Relaxed structures: Fm-3m ZrO2(111) on P63/mmc BN(0001)

4 cells of ZrO2(111) on 9 of BN(0001), with [1-10] along [11-20]; the film is strained by +4.5% and +4.5% in the plane and −4.3% along its normal. The learned potential PET-MAD placed the film on the substrate, for up to three pairs of terminations. DFT then relaxed up to 6 Å on each side of the interface, with the rest of the substrate held and the rest of the film rigid, and the same atoms of each slab alone.

The interface (54 B, 54 N, 56 O and 28 Zr atoms), relaxed in r2SCAN+rVV10:
192
Lattice="7.5069 0 0 -3.7534 6.5011 0 0 0 50.4" pbc="T T F"
N 1.268 0.723 6.536
N 3.77 0.723 6.536
N 6.272 0.723 6.536
B 0.017 1.445 6.536
B 2.519 1.445 6.536
B 5.021 1.445 6.536
N 0.016 2.89 6.536
N 2.519 2.89 6.536
N 5.021 2.89 6.536
B -1.234 3.612 6.536
B 1.268 3.612 6.536
B 3.77 3.612 6.536
N -1.235 5.057 6.536
N 1.268 5.057 6.536
N 3.77 5.057 6.536
B -2.486 5.779 6.536
B 0.017 5.779 6.536
B 2.519 5.779 6.536
B 1.242 0.713 9.859
B 3.744 0.713 9.859
B 6.246 0.713 9.859
N -0.01 1.436 9.859
N 2.493 1.436 9.859
N 4.995 1.436 9.859
B -0.01 2.88 9.859
B 2.493 2.88 9.859
B 4.995 2.88 9.859
N -1.261 3.603 9.859
N 1.241 3.603 9.859
N 3.744 3.603 9.859
B -1.261 5.047 9.859
B 1.242 5.047 9.859
B 3.744 5.047 9.859
N -2.512 5.77 9.859
N -0.01 5.77 9.859
N 2.492 5.77 9.859
N 1.251 0.722 13.228
N 3.753 0.722 13.228
N 6.256 0.722 13.228
B 0 1.445 13.228
B 2.502 1.445 13.228
B 5.005 1.445 13.228
N 0 2.889 13.228
N 2.502 2.889 13.228
N 5.005 2.889 13.228
B -1.251 3.612 13.228
B 1.251 3.612 13.228
B 3.753 3.612 13.228
N -1.251 5.056 13.228
N 1.251 5.056 13.228
N 3.753 5.056 13.228
B -2.502 5.779 13.228
B 0 5.779 13.228
B 2.502 5.779 13.228
B 1.251 0.722 16.463
B 3.753 0.722 16.463
B 6.256 0.722 16.463
N 0 1.445 16.463
N 2.502 1.445 16.463
N 5.005 1.445 16.463
B 0 2.889 16.463
B 2.502 2.889 16.463
B 5.005 2.889 16.463
N -1.251 3.612 16.463
N 1.251 3.612 16.463
N 3.753 3.612 16.463
B -1.251 5.056 16.463
B 1.251 5.056 16.463
B 3.753 5.056 16.463
N -2.502 5.779 16.463
N 0 5.779 16.463
N 2.502 5.779 16.463
N 1.205 0.73 19.779
N 3.707 0.729 19.772
N 6.21 0.73 19.768
B -0.046 1.452 19.776
B 2.456 1.451 19.779
B 4.958 1.452 19.773
N -0.046 2.897 19.782
N 2.456 2.897 19.792
N 4.958 2.897 19.774
B -1.298 3.621 19.779
B 1.204 3.619 19.782
B 3.708 3.62 19.78
N -1.298 5.064 19.773
N 1.205 5.063 19.78
N 3.707 5.064 19.778
B -2.547 5.785 19.781
B -0.048 5.785 19.778
B 2.456 5.786 19.775
N 4.925 1.448 22.836
B 6.174 0.727 22.868
B 3.694 0.713 23.033
N -0.078 1.449 22.975
B 4.946 2.881 23.033
N 2.423 5.78 22.977
B 1.167 0.709 23.082
B 3.687 5.072 23.082
N -2.593 5.789 23.096
N 2.434 1.439 23.211
B -0.094 2.885 23.163
N -1.328 3.589 23.179
N 3.687 3.609 23.212
B 1.171 5.076 23.165
N -0.056 5.792 23.181
B 2.437 2.885 23.257
N 1.174 3.613 23.405
B -1.342 5.066 23.598
O -1.404 5.099 25.11
O 0.825 1.493 25.813
O 4.828 1.501 25.759
O 2.833 4.968 25.814
Zr 6.553 0.503 26.141
Zr 2.78 0.456 26.282
Zr 1.089 3.658 26.328
Zr 4.708 3.795 26.281
O 2.843 2.645 26.772
O -0.895 3.105 26.941
O 0.578 5.654 26.941
O -2.538 5.752 27.112
O 6.51 0.529 28.149
O 2.875 0.647 28.402
O 1.112 3.646 28.431
O 4.589 3.617 28.402
Zr 2.869 2.631 29.02
Zr -0.953 2.676 29.019
Zr 0.919 5.918 29.019
Zr -2.888 5.955 29.08
O -0.932 4.825 29.631
O 0.821 1.494 29.706
O 4.811 1.51 29.738
O 2.83 4.973 29.706
O -0.928 2.656 31.175
O 2.825 2.656 31.175
O -2.805 5.907 31.175
O 0.948 5.907 31.175
Zr 0.949 1.574 31.841
Zr 4.702 1.574 31.841
Zr -0.928 4.824 31.841
Zr 2.825 4.824 31.841
O 2.826 0.488 32.507
O 6.579 0.488 32.507
O 0.949 3.739 32.507
O 4.702 3.739 32.507
O 0.948 1.573 33.981
O 4.702 1.573 33.981
O -0.928 4.823 33.981
O 2.825 4.823 33.981
Zr 2.825 0.49 34.647
Zr 6.579 0.49 34.647
Zr 0.949 3.741 34.647
Zr 4.702 3.741 34.647
O -0.928 2.656 35.313
O 2.825 2.656 35.313
O -2.805 5.906 35.313
O 0.949 5.906 35.313
O 2.825 0.489 36.787
O 6.579 0.489 36.787
O 0.948 3.739 36.787
O 4.702 3.739 36.787
Zr -0.928 2.657 37.453
Zr 2.825 2.657 37.453
Zr -2.805 5.908 37.453
Zr 0.949 5.908 37.453
O 0.949 1.572 38.119
O 4.702 1.572 38.119
O -0.928 4.823 38.119
O 2.826 4.823 38.119
O -0.928 2.654 39.601
O 2.826 2.654 39.601
O -2.805 5.904 39.601
O 0.949 5.904 39.601
Zr 0.936 1.573 40.264
Zr 4.689 1.573 40.264
Zr -0.941 4.824 40.264
Zr 2.813 4.824 40.264
O 2.826 0.487 40.943
O 6.58 0.487 40.943
O 0.95 3.737 40.943
O 4.703 3.737 40.943
O 0.95 1.572 42.345
O 4.703 1.572 42.345
O -0.927 4.822 42.345
O 2.826 4.822 42.345
Zr 2.819 0.478 43.015
Zr 6.573 0.478 43.015
Zr 0.943 3.729 43.015
Zr 4.696 3.729 43.015
O -0.926 2.657 43.713
O 2.828 2.657 43.713
O -2.802 5.908 43.713
O 0.951 5.908 43.713

The strained slab of Fm-3m ZrO2(111) alone (56 O and 28 Zr atoms), relaxed in r2SCAN+rVV10:
84
Lattice="7.5069 0 0 -3.7534 6.5011 0 0 0 32" pbc="T T F"
O 5.341 1.824 6.734
O 2.375 5.025 7.016
O 1.021 1.571 7.138
O -0.732 4.762 7.196
Zr 1.035 3.644 7.639
Zr 6.478 0.442 7.751
Zr 5.047 3.494 7.837
Zr 2.615 0.369 7.927
O -2.839 5.713 8.348
O 3.138 2.496 8.364
O 4.599 0.015 8.628
O -0.838 2.623 8.668
O 1.264 3.911 9.609
O 6.726 0.371 9.95
O 2.511 0.491 9.971
O 4.709 3.723 9.991
Zr 2.779 2.648 10.529
Zr -2.856 5.738 10.542
Zr 1.025 5.841 10.595
Zr -0.988 2.539 10.698
O 4.716 1.501 11.223
O -0.779 4.723 11.215
O 0.92 1.857 11.294
O 2.788 4.77 11.319
O -0.919 2.645 12.746
O 2.835 2.645 12.746
O -2.796 5.896 12.746
O 0.958 5.896 12.746
Zr 0.958 1.563 13.411
Zr 4.712 1.563 13.411
Zr -0.919 4.814 13.411
Zr 2.835 4.814 13.411
O 2.835 0.478 14.078
O 6.588 0.478 14.078
O 0.958 3.728 14.078
O 4.712 3.728 14.078
O 0.958 1.562 15.552
O 4.711 1.562 15.552
O -0.919 4.812 15.552
O 2.835 4.812 15.552
Zr 2.835 0.479 16.217
Zr 6.588 0.479 16.217
Zr 0.958 3.73 16.217
Zr 4.712 3.73 16.217
O -0.918 2.645 16.884
O 2.835 2.645 16.884
O -2.795 5.895 16.884
O 0.958 5.895 16.884
O 2.835 0.478 18.358
O 6.588 0.478 18.358
O 0.958 3.729 18.358
O 4.711 3.729 18.358
Zr -0.918 2.646 19.023
Zr 2.835 2.646 19.023
Zr -2.795 5.897 19.023
Zr 0.958 5.897 19.023
O 0.958 1.561 19.69
O 4.712 1.561 19.69
O -0.918 4.812 19.69
O 2.835 4.812 19.69
O -0.918 2.643 21.172
O 2.835 2.643 21.172
O -2.795 5.894 21.172
O 0.958 5.894 21.172
Zr 0.945 1.562 21.834
Zr 4.699 1.562 21.834
Zr -0.931 4.813 21.834
Zr 2.822 4.813 21.834
O 2.836 0.476 22.513
O 6.589 0.476 22.513
O 0.959 3.726 22.513
O 4.713 3.726 22.513
O 0.959 1.561 23.915
O 4.713 1.561 23.915
O -0.918 4.812 23.915
O 2.836 4.812 23.915
Zr 2.829 0.468 24.585
Zr 6.582 0.468 24.585
Zr 0.952 3.718 24.585
Zr 4.706 3.718 24.585
O -0.916 2.646 25.284
O 2.837 2.646 25.284
O -2.793 5.897 25.284
O 0.961 5.897 25.284
